Relaxed structures: In0.625Al0.375As/Hg0.3125Cd0.6875S on InP(110)

Each layer is strained to the substrate's lattice, and an alloy is one quasirandom cell.

A superlattice of the two layers (Al12As32Cd22Hg10In20S32), relaxed in r2SCAN:
128
Lattice="8.3226 0 0 0 11.77 0 0 0 33.4228" pbc="T T T"
As 6.118 4.505 1.002
Al 4.192 5.979 1.049
As 2.081 10.328 1.034
As 6.244 10.326 1.033
In 0.002 0.087 1.078
In 4.163 0.079 1.122
As 2.193 4.588 1.107
In 8.283 5.932 1.128
As 4.165 7.3 3.143
As 8.314 1.64 3.175
In 6.198 3.169 3.243
In 2.127 8.933 3.227
In 6.195 8.942 3.234
As 4.168 1.514 3.327
In 2.12 3.139 3.281
As 8.318 7.437 3.271
Al 4.16 0.083 5.326
In 8.322 0.081 5.284
As 2.08 4.781 5.327
As 6.242 4.778 5.315
Al 4.163 6.102 5.301
Al 8.321 6.111 5.316
As 2.19 10.398 5.407
As 6.131 10.401 5.414
As 4.16 1.547 7.275
As 0 7.614 7.273
As 0 1.657 7.357
In 6.206 3.15 7.358
In 2.116 3.151 7.368
As 4.161 7.503 7.371
Al 2.111 8.926 7.376
Al 6.211 8.926 7.378
In 0 0.094 9.433
In -0.001 6.088 9.437
Al 4.162 6.085 9.428
As 2.08 10.292 9.413
As 6.242 10.292 9.415
In 4.161 0.093 9.451
As 2.192 4.648 9.495
As 6.13 4.646 9.488
As 0 1.631 11.553
In 2.121 3.15 11.648
In 6.202 3.151 11.644
As 4.162 7.318 11.553
As 4.161 1.499 11.684
As 0 7.427 11.685
In 2.118 8.929 11.656
In 6.205 8.929 11.657
In 0 0.1 13.662
Al 4.161 0.089 13.692
As 2.081 4.769 13.733
As 6.242 4.769 13.731
Al 0 6.116 13.729
Al 4.161 6.109 13.687
As 2.181 10.42 13.822
As 6.142 10.42 13.823
As 4.162 1.56 15.635
As 4.162 7.544 15.669
As 0 7.582 15.682
As 0.001 1.621 15.769
In 2.096 3.122 15.757
In 6.228 3.121 15.755
Al 2.098 8.903 15.777
Al 6.225 8.903 15.776
Hg 4.162 11.75 17.625
Cd 0.001 5.936 17.714
Cd 4.162 5.94 17.727
S 2.091 10.087 17.732
S 6.232 10.081 17.736
Hg 0 11.705 17.667
S 2.089 4.409 17.915
S 6.235 4.405 17.914
S 4.162 1.292 19.878
S 8.321 1.302 19.891
Cd 2.083 2.757 19.889
Cd 6.239 2.762 19.894
S 4.187 7.206 19.943
S 8.302 7.203 19.933
Hg 2.081 8.642 19.896
Cd 6.247 8.675 19.885
S 2.084 4.263 21.943
S 6.241 4.243 21.968
Cd 4.169 5.716 22.001
Cd 8.318 5.71 21.986
S 2.09 10.145 21.97
S 6.224 10.137 21.956
Cd 4.159 11.621 21.964
Hg 8.316 11.624 21.993
S 4.175 1.315 24.042
Cd 2.081 8.651 24.028
Cd 6.241 8.658 24.025
S 8.314 1.334 24.079
Hg 2.09 2.809 24.053
Cd 6.237 2.799 24.057
S 4.162 7.184 24.079
S 8.321 7.19 24.054
S 6.24 4.261 26.134
Cd 8.32 5.729 26.137
S 2.084 10.119 26.108
S 6.241 10.106 26.117
Hg 4.165 11.617 26.144
S 2.084 4.274 26.157
Cd 4.165 5.737 26.176
Hg 8.321 11.607 26.158
S 4.164 1.313 28.247
S 8.321 1.321 28.244
Cd 2.085 2.773 28.211
Cd 6.239 2.782 28.198
S 8.305 7.185 28.222
Hg 2.086 8.647 28.196
Cd 6.243 8.668 28.202
S 4.185 7.174 28.281
S 2.082 4.264 30.264
S 6.243 4.265 30.263
Cd 0.007 5.706 30.293
S 2.101 10.116 30.3
S 6.217 10.119 30.283
Hg 0.001 11.585 30.329
Cd 4.155 11.61 30.322
Cd 4.157 5.698 30.36
S 0.012 1.418 32.351
S 4.156 1.37 32.364
Cd 6.226 2.877 32.398
S 8.321 7.229 32.358
Cd 2.078 8.722 32.428
Cd 6.245 8.733 32.414
S 4.164 7.173 32.509
Hg 2.096 3.008 32.552
